Relaxed surfaces of CoVB2O6 (R-3)

Miller indices refer to the conventional cell with roughly a = 4.6 Å, c = 14.4 Å. A slab's termination, or an adsorbate's site, needn't be the most stable one. Unless it was free, the lattice is the bulk crystal's, which may come from another functional.

A (10-14) slab with H added as an adsorbate (12 B, 6 Co, 1 H, 36 O and 6 V atoms, net moment 11 μB), relaxed in r2SCAN with the first 20 atoms held:
61
Lattice="-4.6329 7.1519 0 -4.6457 -7.1519 0 0 0 21.6166" pbc="T T F"
O -5.442 -0.931 6.053
O -0.803 -0.93 6.054
O -3.811 -4.375 6.2
O -3.804 2.775 6.199
B -4.782 0.025 6.702
B -0.143 0.025 6.702
O -6.02 -3.584 6.791
O -8.031 0.139 6.771
O -3.392 0.139 6.773
O -6.013 3.566 6.79
B -4.659 -3.503 6.882
Co -6.948 -1.71 6.936
Co -2.308 -1.711 6.937
B -4.651 3.646 6.881
V -7.119 1.862 7.005
V -2.479 1.861 7.006
O -5.533 0.994 7.43
O -0.892 0.995 7.43
O -4.02 -2.597 7.724
O -4.014 4.553 7.723
O -7.65 2.121 8.744
O -3.016 2.149 8.745
O -6.262 -1.384 8.866
O -1.64 -1.401 8.872
Co -4.723 -5.894 9.391
Co -4.698 1.257 9.467
O -5.619 -4.093 9.568
V -4.678 -2.309 9.555
O -8.383 -0.526 9.603
B -7.017 -0.537 9.622
O -3.74 -0.513 9.597
B -2.378 -0.529 9.609
B -6.974 3.038 9.565
O -5.617 3.028 9.618
B -2.336 3.076 9.558
V -4.668 4.832 9.576
O -3.113 -3.274 10.304
O -3.067 3.921 10.328
O -6.339 0.38 10.445
O -1.677 0.405 10.403
O -5.262 -2.007 11.459
O -5.317 5.063 11.471
O -3.652 1.617 11.957
Co -2.49 -2.667 12.074
Co -6.906 -3.018 12.218
V -6.861 0.431 12.225
V -2.105 0.691 12.174
O -8.257 1.481 12.173
O -7.937 -1.139 12.336
B -4.663 -1.1 12.312
B -4.662 5.96 12.285
O -3.303 -0.919 12.356
O -5.764 -4.733 12.509
B -4.394 -4.603 12.689
B -4.353 2.528 12.741
O -5.762 2.262 12.767
O -0.824 -0.282 12.978
O -5.492 -0.327 13.11
O -3.722 -3.584 13.23
O -3.777 3.542 13.335
H -6.244 2.766 13.444

A (10-14) slab with H added as an adsorbate (12 B, 6 Co, 1 H, 36 O and 6 V atoms, net moment 11 μB), relaxed in r2SCAN with the first 20 atoms held:
61
Lattice="-4.6329 7.1519 0 -4.6457 -7.1519 0 0 0 21.6166" pbc="T T F"
O -5.442 -0.931 6.053
O -0.803 -0.93 6.054
O -3.811 -4.375 6.2
O -3.804 2.775 6.199
B -4.782 0.025 6.702
B -0.143 0.025 6.702
O -6.02 -3.584 6.791
O -8.031 0.139 6.771
O -3.392 0.139 6.773
O -6.013 3.566 6.79
B -4.659 -3.503 6.882
Co -6.948 -1.71 6.936
Co -2.308 -1.711 6.937
B -4.651 3.646 6.881
V -7.119 1.862 7.005
V -2.479 1.861 7.006
O -5.533 0.994 7.43
O -0.892 0.995 7.43
O -4.02 -2.597 7.724
O -4.014 4.553 7.723
O -7.674 2.134 8.745
O -3.011 2.154 8.737
O -1.609 -1.409 8.849
O -6.252 -1.393 8.864
Co -4.747 -5.895 9.434
B -6.999 3.071 9.544
O -5.639 3.092 9.543
B -2.347 3.095 9.534
V -4.687 4.835 9.538
O -5.629 -4.063 9.588
V -4.676 -2.296 9.579
O -8.398 -0.555 9.559
O -3.725 -0.569 9.576
B -7.036 -0.547 9.601
B -2.354 -0.534 9.606
Co -4.693 1.26 9.555
O -3.134 -3.253 10.313
O -3.101 3.964 10.264
O -6.39 0.408 10.388
O -1.675 0.387 10.38
O -5.315 -1.991 11.421
O -5.339 5.115 11.408
O -3.938 1.584 11.468
O -3.797 -5.704 12.137
V -2.39 0.741 12.132
Co -7.026 -2.981 12.2
Co -2.417 -2.898 12.212
V -6.84 0.64 12.165
B -4.696 -1.105 12.291
O -6 2.402 12.349
B -4.61 2.492 12.334
B -4.625 5.908 12.261
O -7.924 -1.135 12.35
O -3.327 -0.987 12.392
O -5.959 -4.815 12.529
B -4.576 -4.637 12.636
O -5.515 -0.235 13.01
O -0.822 -0.44 13.098
O -3.901 3.358 13.056
O -3.962 -3.582 13.151
H -0.283 0.068 13.714

A (10-14) slab with H added as an adsorbate (12 B, 6 Co, 1 H, 36 O and 6 V atoms, net moment 11 μB), relaxed in r2SCAN with the first 20 atoms held:
61
Lattice="-4.6329 7.1519 0 -4.6457 -7.1519 0 0 0 21.6166" pbc="T T F"
O -5.442 -0.931 6.053
O -0.803 -0.93 6.054
O -3.811 -4.375 6.2
O -3.804 2.775 6.199
B -4.782 0.025 6.702
B -0.143 0.025 6.702
O -6.02 -3.584 6.791
O -8.031 0.139 6.771
O -3.392 0.139 6.773
O -6.013 3.566 6.79
B -4.659 -3.503 6.882
Co -6.948 -1.71 6.936
Co -2.308 -1.711 6.937
B -4.651 3.646 6.881
V -7.119 1.862 7.005
V -2.479 1.861 7.006
O -5.533 0.994 7.43
O -0.892 0.995 7.43
O -4.02 -2.597 7.724
O -4.014 4.553 7.723
O -7.658 2.137 8.742
O -3.016 2.146 8.746
O -6.277 -1.389 8.866
O -1.641 -1.402 8.863
Co -4.72 -5.887 9.413
Co -4.701 1.267 9.494
O -5.623 -4.088 9.576
V -4.673 -2.304 9.55
O -8.398 -0.531 9.611
B -7.033 -0.535 9.613
O -3.746 -0.519 9.579
B -2.386 -0.539 9.596
B -6.982 3.061 9.559
O -5.623 3.052 9.583
B -2.34 3.069 9.561
V -4.678 4.832 9.572
O -3.11 -3.253 10.311
O -3.089 3.897 10.338
O -6.362 0.402 10.414
O -1.69 0.396 10.394
O -5.279 -1.975 11.409
O -5.316 5.072 11.501
O -3.771 1.565 11.789
O -3.768 -5.634 12.039
Co -6.909 -2.874 12.143
V -2.171 0.672 12.141
Co -2.457 -2.835 12.185
V -6.876 0.622 12.175
B -4.672 -1.073 12.27
B -4.679 6.011 12.276
O -7.96 -1.108 12.417
O -3.307 -0.974 12.357
O -5.941 2.367 12.45
O -5.934 -4.715 12.45
B -4.595 2.399 12.495
B -4.55 -4.595 12.608
O -5.514 -0.246 13.006
O -0.872 -0.243 12.966
O -3.924 -3.58 13.189
O -3.88 3.315 13.294
H -4.444 3.858 13.852

A (10-14) slab (12 B, 6 Co, 36 O and 6 V atoms, net moment 12 μB), relaxed in r2SCAN with the first 20 atoms held:
60
Lattice="-4.6329 7.1519 0 -4.6457 -7.1519 0 0 0 21.6166" pbc="T T F"
O -5.442 -0.931 6.053
O -0.803 -0.93 6.054
O -3.811 -4.375 6.2
O -3.804 2.775 6.199
B -4.782 0.025 6.702
B -0.143 0.025 6.702
O -6.02 -3.584 6.791
O -8.031 0.139 6.771
O -3.392 0.139 6.773
O -6.013 3.566 6.79
B -4.659 -3.503 6.882
Co -6.948 -1.71 6.936
Co -2.308 -1.711 6.937
B -4.651 3.646 6.881
V -7.119 1.862 7.005
V -2.479 1.861 7.006
O -5.533 0.994 7.43
O -0.892 0.995 7.43
O -4.02 -2.597 7.724
O -4.014 4.553 7.723
O -7.653 2.146 8.747
O -3.013 2.146 8.747
O -6.25 -1.405 8.844
O -1.611 -1.405 8.844
B -6.979 3.088 9.533
B -2.34 3.088 9.533
Co -4.684 -5.881 9.557
O -5.624 -4.063 9.561
V -4.681 -2.305 9.559
O -8.377 -0.549 9.554
B -7.016 -0.547 9.581
O -3.738 -0.549 9.555
B -2.377 -0.547 9.582
Co -4.678 1.271 9.557
O -5.618 3.09 9.56
V -4.675 4.846 9.558
O -3.111 -3.207 10.272
O -3.105 3.945 10.272
O -6.343 0.395 10.366
O -1.703 0.395 10.368
O -5.342 -2.013 11.394
O -5.335 5.138 11.393
O -3.833 -5.608 11.687
O -3.826 1.545 11.683
V -6.88 0.676 12.107
V -2.24 0.678 12.108
Co -7.054 -2.902 12.181
Co -2.413 -2.902 12.181
B -4.705 -1.105 12.235
B -4.699 6.045 12.236
O -5.972 -4.75 12.344
O -7.983 -1.027 12.327
O -3.343 -1.026 12.325
O -5.966 2.402 12.342
B -4.582 -4.637 12.414
B -4.577 2.515 12.412
O -5.552 -0.233 12.917
O -0.914 -0.236 12.917
O -3.92 -3.682 13.06
O -3.914 3.468 13.061
